Relaxed structures from a DFT study of an adatom of Bi on free-standing monolayer InSe

They can include metastable forms and reference structures, such as a clean host or a free molecule. Learned potentials proposed many of the starting structures, and made any amorphous part.

A slab (BiIn72Se72, charge -1), relaxed in r2SCAN+rVV10:
145
Lattice="24.0428 0 0 -12.0214 20.8217 0 0 0 21" pbc="T T F"
Se 16.031 2.391 6.728
Se 1.93 19.609 6.691
Se 7.988 2.307 6.847
Se 12.009 2.309 6.816
Se 9.998 5.784 6.819
Se 14.011 5.826 6.8
Se 7.992 9.251 6.833
Se 12.014 9.272 6.807
Se 16.035 9.276 6.836
Se 5.967 12.706 6.829
Se 10.022 12.735 6.815
Se 14.032 12.736 6.843
Se 12.043 16.189 6.818
Se -0.037 2.291 6.916
Se 3.972 2.301 6.904
Se 19.995 2.259 6.943
Se -2.022 5.744 6.917
Se 1.975 5.757 6.894
Se 5.981 5.77 6.858
Se 18.034 5.797 6.857
Se -0.009 9.236 6.892
Se 3.981 9.232 6.869
Se -3.998 9.255 6.873
Se -5.997 12.733 6.862
Se -1.99 12.725 6.882
Se 2.01 12.725 6.892
Se -8.011 16.205 6.878
Se -4 16.196 6.864
Se 0.017 16.184 6.877
Se 7.934 16.213 6.917
Se 5.937 19.644 6.944
Se -10.036 19.664 6.89
Se -6.025 19.669 6.88
Se -2.022 19.664 6.856
Se 4.08 16.23 7.007
Se 9.963 19.66 7.019
In 14.04 3.485 8.047
In 8.015 0.001 8.14
In 15.851 0.07 8.075
In 5.997 3.461 8.142
In 10.014 3.465 8.094
In 17.981 3.469 8.144
In 3.985 6.924 8.148
In 8 6.936 8.106
In 12.006 6.955 8.082
In 16.017 6.952 8.1
In -6.009 10.416 8.132
In 5.993 10.41 8.12
In 10.007 10.421 8.086
In 14.016 10.415 8.1
In -8.01 13.88 8.131
In -3.996 13.887 8.145
In 7.986 13.856 8.092
In 12.017 13.889 8.113
In 10.01 17.267 8.128
In 14.008 17.344 8.147
In -5.998 17.352 8.146
In -1.987 17.353 8.134
In 2.012 17.403 8.135
In 0.042 20.798 8.079
In 21.984 3.422 8.2
In 1.962 3.45 8.184
In -0.024 6.921 8.173
In 20.018 6.939 8.157
In -2.005 10.413 8.158
In 1.995 10.408 8.158
In 0.012 13.887 8.166
In 4.017 13.883 8.181
In -8.031 20.804 8.17
In 12.008 20.803 8.202
In 7.901 20.78 8.323
In 6.037 17.437 8.388
In 16.253 0.086 10.846
In 14.018 3.511 10.832
In 8.07 0.001 10.923
In 6.006 3.46 10.926
In 10.02 3.462 10.876
In 17.967 3.55 10.944
In 3.989 6.926 10.931
In 8.005 6.93 10.89
In 12.003 6.961 10.864
In 15.999 6.979 10.886
In 20.023 6.954 10.94
In -6.007 10.423 10.917
In -1.997 10.427 10.942
In 1.996 10.408 10.943
In 6 10.403 10.905
In 10.012 10.41 10.868
In 14.012 10.422 10.885
In -8.004 13.882 10.914
In -3.986 13.896 10.93
In 0.033 13.906 10.949
In 7.988 13.855 10.865
In 12.018 13.883 10.904
In 10.04 17.212 10.895
In 14.028 17.339 10.937
In -5.977 17.354 10.929
In -1.956 17.365 10.918
In 2.087 17.411 10.925
In 0.144 20.812 10.871
In 0.094 0.025 10.987
In 19.151 0.088 11.026
In 21.953 3.389 10.984
In 1.966 3.459 10.971
In -0.031 6.917 10.957
In 4.033 13.883 10.962
In -7.987 20.806 10.956
In 6.133 17.495 11.251
Se 9.887 19.691 11.82
Se 12.036 2.321 12.118
Se 10.016 5.78 12.149
Se 13.992 5.822 12.142
Se 10.017 12.701 12.146
Se 4.004 2.308 12.214
Se 8.026 2.32 12.187
Se 15.949 2.405 12.178
Se -2.038 5.755 12.214
Se 1.992 5.78 12.229
Se 6.01 5.779 12.19
Se 17.988 5.868 12.208
Se -0.009 9.244 12.218
Se 4.006 9.239 12.199
Se 8.018 9.243 12.157
Se -4.008 9.277 12.208
Se 12.009 9.262 12.154
Se 16.012 9.287 12.173
Se -5.998 12.737 12.194
Se -1.985 12.745 12.212
Se 2.011 12.714 12.226
Se 6.027 12.686 12.209
Se 14.027 12.725 12.172
Se -7.987 16.193 12.192
Se -3.968 16.21 12.202
Se 0.057 16.236 12.191
Se 4.022 16.183 12.241
Se 12.06 16.168 12.238
Se -5.96 19.666 12.208
Se -1.914 19.69 12.16
Se 2.185 19.734 12.157
Se -0.028 2.314 12.281
Se 19.911 2.347 12.266
Se 8.13 16.05 12.278
Se -9.97 19.634 12.263
Se 6.596 19.395 13.159
Bi 8.976 19.053 14.309

A slab (BiIn72Se72, charge -1, net moment 2 μB), relaxed in r2SCAN+rVV10:
145
Lattice="24.0428 0 0 -12.0214 20.8217 0 0 0 21" pbc="T T F"
Se 16.047 2.402 6.408
Se 1.935 19.603 6.408
Se 12.025 2.31 6.533
Se 14.017 5.812 6.548
Se -2.033 19.657 6.548
Se -0.014 2.319 6.592
Se 3.995 2.313 6.583
Se 8.005 2.313 6.554
Se -2.008 5.768 6.606
Se 1.998 5.783 6.592
Se 6.003 5.787 6.573
Se 10.013 5.79 6.553
Se 18.044 5.793 6.579
Se -4.003 9.254 6.589
Se 0.001 9.252 6.6
Se 4.004 9.257 6.591
Se 8.008 9.263 6.582
Se 12.014 9.271 6.569
Se 16.028 9.267 6.572
Se -6.015 12.726 6.586
Se -2.002 12.719 6.589
Se 2.015 12.734 6.605
Se 5.998 12.732 6.591
Se 10.01 12.744 6.589
Se 14.014 12.736 6.592
Se -8.03 16.197 6.592
Se -4.019 16.187 6.573
Se -0.003 16.178 6.579
Se 11.999 16.207 6.613
Se -10.039 19.661 6.589
Se -6.03 19.662 6.57
Se 20.028 2.264 6.674
Se 4.046 16.225 6.675
Se 7.976 16.24 6.685
Se 5.922 19.715 6.669
Se 9.959 19.674 6.685
In 6.013 3.467 7.842
In 10.032 3.461 7.813
In 14.07 3.456 7.778
In 17.977 3.457 7.842
In 8.018 6.938 7.842
In 12.02 6.945 7.834
In 16.026 6.94 7.835
In -2.005 17.353 7.836
In 1.987 17.405 7.842
In -4.012 20.819 7.835
In 0.034 20.789 7.779
In 24.026 0.008 7.874
In 15.802 0.13 7.882
In 1.992 3.466 7.865
In 22.026 3.455 7.897
In -0.007 6.934 7.872
In 4.005 6.94 7.859
In 20.03 6.938 7.869
In -6.012 10.409 7.858
In -2.006 10.411 7.869
In 2.005 10.419 7.871
In 6.008 10.421 7.864
In 10.015 10.424 7.852
In 14.021 10.412 7.851
In -4.007 13.882 7.858
In -0.001 13.886 7.869
In 4.013 13.898 7.896
In 7.998 13.89 7.874
In 12.011 13.89 7.877
In 16.025 13.883 7.863
In -6.014 17.353 7.851
In 10.01 17.355 7.932
In 14.011 17.355 7.877
In -8.028 20.816 7.853
In 5.993 17.461 7.994
In 7.91 20.781 7.993
In 14.091 3.408 10.568
In 17.989 3.438 10.636
In 2.002 3.467 10.65
In 6.024 3.465 10.626
In 10.042 3.455 10.595
In 4.01 6.938 10.643
In 8.025 6.93 10.626
In 12.037 6.921 10.617
In 16.025 6.926 10.621
In 6.012 10.412 10.649
In 10.029 10.4 10.636
In 14.028 10.4 10.636
In 18.033 10.404 10.643
In -8.01 13.878 10.647
In -4.001 13.883 10.643
In -6.001 17.353 10.636
In -1.993 17.361 10.621
In 2.01 17.404 10.635
In -8 20.816 10.638
In -3.983 20.817 10.618
In 0.088 20.795 10.568
In 0.022 0.008 10.653
In 22.031 3.448 10.679
In -0.006 6.934 10.656
In 20.03 6.929 10.652
In -2.005 10.411 10.653
In 2.006 10.417 10.656
In 0.007 13.89 10.652
In 4.021 13.897 10.678
In 8.018 13.854 10.652
In 12.022 13.878 10.663
In 10.03 17.344 10.714
In -10.015 17.351 10.663
In 4.315 20.646 10.67
In 6.003 17.482 10.801
In 7.893 20.762 10.8
Se 12.049 2.297 11.834
Se 0.015 2.316 11.947
Se 4.021 2.313 11.907
Se 8.033 2.314 11.887
Se 16.027 2.26 11.893
Se 20.012 2.328 11.947
Se 14.029 5.748 11.867
Se -2.005 5.781 11.935
Se 2.01 5.784 11.923
Se 6.019 5.778 11.905
Se 10.027 5.766 11.887
Se 18.022 5.774 11.902
Se 4.01 9.247 11.923
Se 8.021 9.241 11.906
Se 12.029 9.234 11.905
Se 16.029 9.243 11.907
Se -4.008 9.251 11.923
Se 0.001 9.253 11.926
Se -6.005 12.72 11.916
Se -2.002 12.726 11.923
Se 2.004 12.725 11.935
Se 6.015 12.708 11.946
Se 10.029 12.698 11.929
Se 14.034 12.711 11.919
Se -7.999 16.192 11.92
Se -3.997 16.199 11.908
Se 0.003 16.207 11.902
Se 3.982 16.205 11.946
Se -9.991 19.667 11.93
Se -5.99 19.668 11.906
Se -1.97 19.679 11.867
Se 2.05 19.692 11.892
Se 8.036 16.136 11.956
Se 12.05 16.177 11.962
Se 10.076 19.674 11.956
Se 6.32 19.484 12.541
Bi 8.004 18.508 14.592

A slab (BiIn72Se72, charge -1), relaxed in r2SCAN+rVV10:
145
Lattice="24.0428 0 0 -12.0214 20.8217 0 0 0 21" pbc="T T F"
Se 19.966 2.27 6.741
Se -1.997 5.871 6.698
Se 8.004 2.298 6.816
Se 12 2.304 6.815
Se 15.982 2.298 6.811
Se 6.001 5.828 6.829
Se 10.007 5.798 6.837
Se 14.013 5.794 6.83
Se 18.026 5.791 6.83
Se -5.999 19.641 6.82
Se -2.013 19.645 6.847
Se 1.984 19.641 6.843
Se -0.022 2.383 6.949
Se 3.945 2.371 6.918
Se 0.014 9.239 6.884
Se 4.005 9.243 6.895
Se -4.019 9.263 6.868
Se 8.017 9.282 6.873
Se 12.016 9.279 6.864
Se 16.018 9.273 6.857
Se -6.024 12.726 6.888
Se -2.005 12.71 6.871
Se 2.006 12.706 6.887
Se 6.018 12.735 6.895
Se 10.023 12.755 6.898
Se 14.014 12.754 6.912
Se -8.024 16.202 6.893
Se -4.019 16.179 6.884
Se -0.004 16.171 6.868
Se 4.008 16.181 6.879
Se 8.036 16.224 6.923
Se 12.018 16.23 6.92
Se 5.997 19.652 6.867
Se 10.04 19.722 6.949
Se 2.005 5.696 7.015
Se -10.047 19.712 7.029
In 4.075 0.047 8.129
In 18.021 3.444 8.061
In 6.015 3.503 8.091
In 10 3.468 8.09
In 14 3.468 8.092
In 21.888 3.586 8.082
In -3.969 6.91 8.091
In -0.045 6.903 8.142
In 12.015 6.948 8.114
In 16.027 6.94 8.106
In 8.003 6.95 8.122
In -2 10.389 8.143
In -2.004 17.341 8.136
In 1.997 17.34 8.138
In -4.02 20.815 8.115
In -0.012 20.819 8.107
In 3.987 20.819 8.11
In 20.008 0.039 8.154
In 4.008 6.926 8.184
In 2.001 10.392 8.171
In 6.005 10.413 8.161
In 10.018 10.432 8.153
In 14.023 10.42 8.15
In 18.028 10.402 8.151
In -8.01 13.897 8.177
In -4.005 13.862 8.153
In -0.003 13.861 8.151
In 4.001 13.875 8.163
In 8.015 13.903 8.177
In 12.013 13.921 8.19
In -10.012 17.363 8.202
In -6.017 17.363 8.151
In 6 17.361 8.163
In 10.029 17.417 8.205
In -0.028 0.115 8.33
In 1.94 3.397 8.396
In 17.986 3.449 10.845
In 4.138 0.043 10.895
In 12.001 -0.001 10.892
In 15.977 0 10.896
In 22.067 3.227 10.851
In 6.011 3.501 10.863
In 10.01 3.468 10.872
In 13.993 3.469 10.875
In -3.931 6.812 10.883
In -0.012 6.834 10.931
In 8.012 6.947 10.907
In 12.022 6.947 10.898
In 16.032 6.937 10.889
In -1.995 10.357 10.927
In 6.006 10.413 10.947
In 10.019 10.428 10.936
In 14.028 10.413 10.934
In 18.055 10.355 10.934
In -3.996 13.844 10.937
In -0.005 13.85 10.936
In 3.994 13.863 10.947
In -6.002 17.348 10.942
In -2.002 17.337 10.92
In 1.992 17.337 10.924
In 5.99 17.35 10.947
In -4.014 20.818 10.907
In 19.931 0.009 10.955
In 23.524 0.725 11.034
In 4.017 6.911 10.965
In 1.996 10.365 10.954
In -7.989 13.859 10.964
In 8.016 13.914 10.961
In 12.009 13.914 10.977
In 14.049 17.243 10.985
In 10.044 17.464 10.989
In 1.938 3.282 11.259
Se -10.106 19.754 11.809
Se 8.025 2.321 12.147
Se 18.029 5.761 12.131
Se 12.001 2.313 12.162
Se 15.972 2.315 12.155
Se 19.911 2.328 12.189
Se -1.972 5.583 12.167
Se 2.019 5.769 12.244
Se 6.05 5.782 12.212
Se 10.024 5.779 12.161
Se 14.022 5.78 12.16
Se -3.986 9.157 12.17
Se -0.008 9.179 12.199
Se 4.017 9.247 12.23
Se 16.025 9.235 12.199
Se 8.024 9.256 12.202
Se 12.021 9.251 12.197
Se -5.989 12.673 12.217
Se -2 12.677 12.21
Se 1.992 12.693 12.217
Se 6.012 12.732 12.221
Se 10.012 12.731 12.234
Se 14.024 12.725 12.22
Se -3.996 16.166 12.197
Se -0.008 16.172 12.2
Se 3.984 16.178 12.214
Se 8.021 16.235 12.218
Se -5.971 19.638 12.241
Se -2.008 19.657 12.178
Se 1.962 19.656 12.182
Se 5.912 19.654 12.217
Se 4.189 2.276 12.281
Se -7.966 16.162 12.269
Se 12.005 16.214 12.285
Se 9.927 19.753 12.271
Se 0.533 1.93 13.175
Bi 2.031 0.033 14.302

A slab (BiIn72Se72, charge -1, net moment 4 μB), relaxed in r2SCAN+rVV10:
145
Lattice="24.0428 0 0 -12.0214 20.8217 0 0 0 21" pbc="T T F"
Se -0.002 2.318 6.38
Se 4.006 2.313 6.383
Se 8.014 2.313 6.382
Se 12.022 2.313 6.384
Se 16.03 2.318 6.381
Se 20.035 2.311 6.394
Se -2.005 5.782 6.389
Se 2.003 5.785 6.383
Se 6.01 5.784 6.382
Se 10.018 5.784 6.382
Se 14.026 5.785 6.384
Se 18.033 5.782 6.39
Se -4.007 9.254 6.387
Se 0 9.254 6.386
Se 4.006 9.254 6.383
Se 8.014 9.255 6.383
Se 12.023 9.254 6.383
Se 16.029 9.254 6.386
Se -6.011 12.725 6.387
Se -2.003 12.725 6.387
Se 2.004 12.726 6.389
Se 6.006 12.724 6.38
Se 10.022 12.724 6.379
Se 14.024 12.726 6.388
Se -8.016 16.195 6.388
Se -4.007 16.194 6.386
Se 0.002 16.195 6.39
Se 4.01 16.197 6.394
Se 8.014 16.197 6.394
Se 12.019 16.196 6.392
Se -10.015 19.662 6.38
Se -6.01 19.664 6.383
Se -2.004 19.664 6.384
Se 2 19.662 6.382
Se 6.012 19.665 6.396
Se 10.016 19.665 6.395
In 0.007 0.004 7.653
In 4.008 -0.001 7.658
In 8.014 0 7.659
In 12.02 -0.001 7.659
In 16.021 0.005 7.654
In 20.036 0 7.673
In -2.003 3.47 7.666
In 2.003 3.471 7.658
In 6.011 3.471 7.657
In 10.017 3.471 7.658
In 14.025 3.472 7.659
In 18.031 3.47 7.667
In -4.007 6.941 7.665
In 0 6.941 7.662
In 4.007 6.941 7.658
In 8.014 6.941 7.657
In 12.021 6.941 7.658
In 16.028 6.941 7.662
In -6.011 10.411 7.662
In -2.004 10.411 7.663
In 2.004 10.411 7.661
In 6.01 10.411 7.658
In 10.019 10.411 7.657
In 14.025 10.411 7.661
In -8.014 13.881 7.663
In -4.007 13.881 7.662
In 0 13.881 7.664
In 4.008 13.881 7.666
In 8.014 13.873 7.652
In 12.02 13.881 7.664
In -10.018 17.353 7.664
In -6.01 17.352 7.661
In -2.004 17.352 7.662
In 2.004 17.353 7.667
In 6.011 17.352 7.672
In 10.017 17.352 7.671
In 0.011 0.006 10.439
In 4.008 0 10.446
In 8.014 0.001 10.446
In 12.021 0.001 10.447
In 16.018 0.007 10.439
In 2.004 3.471 10.446
In 6.011 3.471 10.445
In 10.017 3.471 10.445
In 14.024 3.471 10.447
In 0 6.941 10.449
In 4.008 6.94 10.446
In 8.014 6.94 10.445
In 12.021 6.941 10.446
In 16.028 6.941 10.45
In -6.011 10.411 10.45
In 2.004 10.411 10.449
In 6.011 10.41 10.446
In 10.018 10.41 10.445
In 14.025 10.411 10.448
In -4.007 13.881 10.45
In 8.014 13.868 10.438
In -6.011 17.352 10.449
In -2.004 17.352 10.45
In 20.035 0.003 10.461
In -2.003 3.469 10.455
In 18.032 3.469 10.455
In -4.007 6.941 10.452
In -2.004 10.411 10.45
In -8.014 13.881 10.45
In 0 13.881 10.452
In 4.008 13.882 10.454
In 12.02 13.882 10.453
In 6.008 17.35 10.46
In 10.021 17.35 10.459
In -10.019 17.353 10.453
In 2.005 17.353 10.455
Se 0.004 2.314 11.726
Se 4.008 2.314 11.721
Se 8.014 2.314 11.721
Se 12.02 2.315 11.722
Se 16.025 2.314 11.726
Se 20.036 2.315 11.736
Se -2.003 5.784 11.727
Se 2.005 5.784 11.722
Se 6.011 5.784 11.721
Se 10.017 5.784 11.721
Se 14.023 5.784 11.723
Se 18.031 5.785 11.727
Se -4.007 9.255 11.726
Se 0 9.254 11.725
Se 4.008 9.253 11.722
Se 8.014 9.253 11.72
Se 12.021 9.253 11.722
Se 16.028 9.255 11.725
Se -6.011 12.725 11.726
Se -2.004 12.725 11.726
Se 2.004 12.724 11.727
Se 6.013 12.721 11.725
Se 10.016 12.722 11.724
Se 14.025 12.724 11.725
Se -8.014 16.195 11.725
Se -4.008 16.195 11.725
Se -0.001 16.195 11.727
Se 4.006 16.194 11.735
Se 8.015 16.181 11.728
Se 12.022 16.194 11.734
Se -10.016 19.668 11.725
Se -6.01 19.666 11.722
Se -2.005 19.666 11.723
Se 2.002 19.668 11.726
Se 5.999 19.672 11.729
Se 10.03 19.671 11.728
Bi 8.016 18.505 14.621

A slab (BiIn72Se72, charge -1, net moment 2 μB), relaxed in HSE06:
145
Lattice="24.2335 0 0 -12.1167 20.9868 0 0 0 21" pbc="T T F"
Se 16.169 2.427 6.408
Se 1.944 19.762 6.408
Se 8.065 2.334 6.546
Se 12.116 2.332 6.527
Se 10.089 5.84 6.546
Se 14.125 5.861 6.541
Se -2.052 19.815 6.542
Se -0.018 2.337 6.593
Se 4.023 2.334 6.577
Se -2.026 5.814 6.601
Se 2.01 5.831 6.587
Se 6.047 5.836 6.567
Se 18.184 5.841 6.573
Se -4.037 9.33 6.582
Se -0.001 9.328 6.594
Se 4.033 9.334 6.587
Se 8.068 9.34 6.577
Se 12.106 9.348 6.561
Se 16.153 9.342 6.565
Se -6.064 12.829 6.578
Se -2.02 12.822 6.582
Se 2.029 12.839 6.601
Se 6.045 12.838 6.593
Se 10.086 12.846 6.585
Se 14.124 12.838 6.584
Se -8.095 16.327 6.584
Se -4.053 16.318 6.565
Se -0.005 16.309 6.573
Se 12.094 16.336 6.608
Se -10.121 19.82 6.585
Se -6.081 19.82 6.561
Se 20.182 2.28 6.68
Se 4.078 16.36 6.679
Se 8.038 16.367 6.687
Se 10.039 19.833 6.687
Se 5.981 19.865 6.663
In 8.069 0 7.804
In 2.005 3.496 7.839
In 6.057 3.497 7.813
In 10.108 3.492 7.784
In 14.175 3.489 7.753
In 18.116 3.489 7.82
In -0.011 6.991 7.845
In 4.034 6.998 7.831
In 8.078 6.996 7.813
In 12.112 7.004 7.804
In 16.15 6.997 7.808
In 20.186 6.995 7.841
In -2.025 10.496 7.841
In 2.018 10.505 7.845
In 6.053 10.507 7.839
In 10.092 10.507 7.825
In 14.13 10.496 7.821
In 18.171 10.494 7.828
In -4.041 13.994 7.828
In -0.004 13.999 7.841
In 12.106 14.001 7.848
In 16.15 13.994 7.833
In -6.064 17.492 7.822
In -2.023 17.493 7.808
In 1.998 17.544 7.82
In 14.123 17.494 7.848
In -8.092 20.984 7.825
In 0.027 20.957 7.753
In 24.216 0.008 7.854
In 15.936 0.127 7.862
In 22.197 3.484 7.874
In 4.042 14.013 7.874
In 8.062 14.002 7.854
In 10.088 17.494 7.905
In 6.041 17.603 7.976
In 7.97 20.944 7.977
In 0.028 0.009 10.646
In 14.194 3.442 10.557
In 2.016 3.498 10.638
In 6.068 3.496 10.611
In 10.117 3.486 10.581
In 18.122 3.469 10.627
In -0.009 6.992 10.643
In 4.039 6.996 10.629
In 8.085 6.988 10.611
In 12.127 6.981 10.601
In 16.148 6.984 10.608
In 20.185 6.988 10.638
In -2.024 10.496 10.639
In 2.018 10.503 10.644
In 6.057 10.496 10.638
In 10.107 10.483 10.623
In 14.137 10.484 10.621
In 18.173 10.489 10.627
In -8.074 13.989 10.631
In -4.036 13.995 10.627
In 0.002 14.004 10.638
In 8.084 13.962 10.646
In 12.12 13.985 10.648
In -10.091 17.489 10.648
In -6.05 17.493 10.621
In -2.013 17.501 10.608
In 2.018 17.549 10.627
In -8.064 20.984 10.623
In -4.021 20.985 10.601
In 0.077 20.965 10.557
In 22.202 3.481 10.669
In 4.048 14.01 10.669
In 10.114 17.479 10.699
In 4.341 20.813 10.681
In 6.057 17.611 10.801
In 7.971 20.927 10.801
Se 8.092 2.334 11.85
Se 12.137 2.32 11.801
Se 10.102 5.816 11.85
Se 14.133 5.803 11.832
Se -1.998 19.837 11.832
Se 0.013 2.338 11.913
Se 4.05 2.334 11.872
Se 16.143 2.299 11.868
Se 20.166 2.352 11.915
Se -2.025 5.832 11.902
Se 2.022 5.833 11.889
Se 6.063 5.827 11.869
Se 18.163 5.827 11.869
Se -4.043 9.328 11.888
Se -0.003 9.329 11.891
Se 4.037 9.323 11.889
Se 8.082 9.317 11.872
Se 12.122 9.311 11.87
Se 16.154 9.319 11.871
Se -6.054 12.823 11.88
Se -2.022 12.829 11.888
Se 2.014 12.829 11.902
Se 6.06 12.811 11.913
Se 10.112 12.797 11.898
Se 14.146 12.813 11.884
Se -8.062 16.321 11.884
Se -4.033 16.329 11.871
Se -0.003 16.335 11.87
Se 4.008 16.337 11.914
Se 8.109 16.262 11.927
Se 12.15 16.304 11.925
Se -10.066 19.823 11.898
Se -6.041 19.825 11.87
Se 2.042 19.848 11.868
Se 10.165 19.825 11.927
Se 6.414 19.615 12.547
Bi 8.056 18.667 14.592

A slab (BiIn72Se72, charge -2, net moment 1 μB), relaxed in r2SCAN+rVV10:
145
Lattice="24.0428 0 0 -12.0214 20.8217 0 0 0 21" pbc="T T F"
Se 0.001 2.313 6.422
Se 4.007 2.312 6.422
Se 8.016 2.309 6.412
Se 12.027 2.296 6.409
Se 16.038 2.309 6.375
Se -2.015 5.768 6.426
Se 2.002 5.783 6.421
Se 6.012 5.784 6.416
Se 10.018 5.777 6.419
Se 14.019 5.768 6.424
Se 18.031 5.762 6.429
Se -4.023 9.233 6.429
Se -0.012 9.245 6.413
Se 12.008 9.246 6.429
Se 16.014 9.239 6.422
Se 4.004 9.257 6.411
Se 8.009 9.257 6.418
Se -6.033 12.711 6.422
Se -2.029 12.707 6.413
Se 1.985 12.716 6.407
Se 5.998 12.737 6.406
Se 10.002 12.726 6.423
Se 14.005 12.719 6.421
Se -8.041 16.192 6.429
Se -4.034 16.182 6.413
Se -0.025 16.181 6.414
Se 3.97 16.198 6.362
Se 8.018 16.204 6.367
Se 12.003 16.205 6.428
Se 1.992 19.633 6.37
Se -10.038 19.664 6.428
Se -6.024 19.659 6.415
Se -2.018 19.653 6.41
Se 20.029 2.246 6.538
Se 5.988 19.65 6.461
Se 9.956 19.695 6.537
In 24.033 0.01 7.721
In 14.052 3.433 7.685
In 17.997 3.447 7.723
In -1.999 3.458 7.718
In 2.001 3.469 7.699
In 6.017 3.468 7.69
In 10.033 3.455 7.687
In -0.01 6.933 7.692
In 4.009 6.946 7.69
In 8.018 6.942 7.692
In 12.024 6.928 7.702
In 16.024 6.92 7.697
In 20.023 6.918 7.71
In -2.018 10.397 7.694
In 1.995 10.41 7.684
In 6.005 10.431 7.685
In 10.008 10.419 7.701
In 14.013 10.404 7.697
In 18.015 10.396 7.698
In -4.026 13.87 7.692
In -0.02 13.87 7.683
In 3.989 13.916 7.665
In 7.996 13.924 7.681
In 12.001 13.888 7.696
In 16.007 13.874 7.698
In -6.03 17.346 7.694
In -2.022 17.339 7.684
In 1.998 17.346 7.685
In 5.991 17.296 7.749
In 9.978 17.333 7.72
In 13.999 17.352 7.71
In -8.025 20.817 7.693
In -4.011 20.814 7.686
In 0.022 20.789 7.669
In 15.979 0.007 7.755
In 7.903 20.757 7.855
In 0.04 0.024 10.501
In 4.021 -0.001 10.481
In 14.103 3.358 10.473
In 18.009 3.412 10.513
In -1.96 3.496 10.498
In 2.019 3.479 10.489
In 6.029 3.471 10.478
In 10.045 3.453 10.474
In 8.025 6.947 10.481
In 12.037 6.912 10.489
In 16.024 6.912 10.486
In 20.019 6.909 10.499
In 0.006 6.954 10.48
In 4.018 6.956 10.477
In -2.021 10.394 10.482
In 2.002 10.423 10.471
In 6.009 10.443 10.472
In 10 10.44 10.489
In 14.01 10.403 10.486
In 18.011 10.392 10.486
In -4.029 13.869 10.481
In -0.024 13.862 10.469
In 4.001 13.935 10.453
In 11.993 13.892 10.484
In 16.001 13.873 10.486
In 7.954 14.006 10.469
In -6.034 17.345 10.483
In -2.032 17.34 10.47
In 1.96 17.324 10.486
In 9.954 17.362 10.509
In 13.988 17.353 10.499
In 5.78 17.73 10.543
In -3.996 20.814 10.472
In 0.047 20.79 10.457
In 4.227 20.434 10.55
In 7.99 20.81 10.677
Se 16.065 2.12 11.707
Se 8.029 2.307 11.749
Se 12.041 2.282 11.737
Se 14.036 5.713 11.736
Se 4.009 9.27 11.748
Se 1.999 12.733 11.732
Se 5.993 12.756 11.734
Se 9.96 12.771 11.734
Se 7.861 16.325 11.703
Se -1.996 19.656 11.733
Se 0.033 2.333 11.79
Se 4.027 2.316 11.755
Se 20.09 2.391 11.799
Se -1.986 5.81 11.774
Se 2.015 5.8 11.754
Se 6.017 5.788 11.751
Se 10.02 5.769 11.754
Se 18.015 5.754 11.771
Se -4.025 9.236 11.758
Se 12.003 9.245 11.751
Se 16.009 9.234 11.76
Se 0.001 9.265 11.754
Se 8.002 9.263 11.754
Se -6.034 12.711 11.756
Se -2.028 12.707 11.754
Se 13.997 12.718 11.76
Se -8.04 16.189 11.758
Se -4.035 16.183 11.754
Se -0.055 16.163 11.75
Se 3.953 16.196 11.777
Se 11.984 16.196 11.769
Se 1.983 19.616 11.777
Se -9.988 19.668 11.774
Se -6 19.661 11.754
Se 10.107 19.673 11.801
Se 6.32 19.848 12.488
Bi 7.824 20.75 14.638
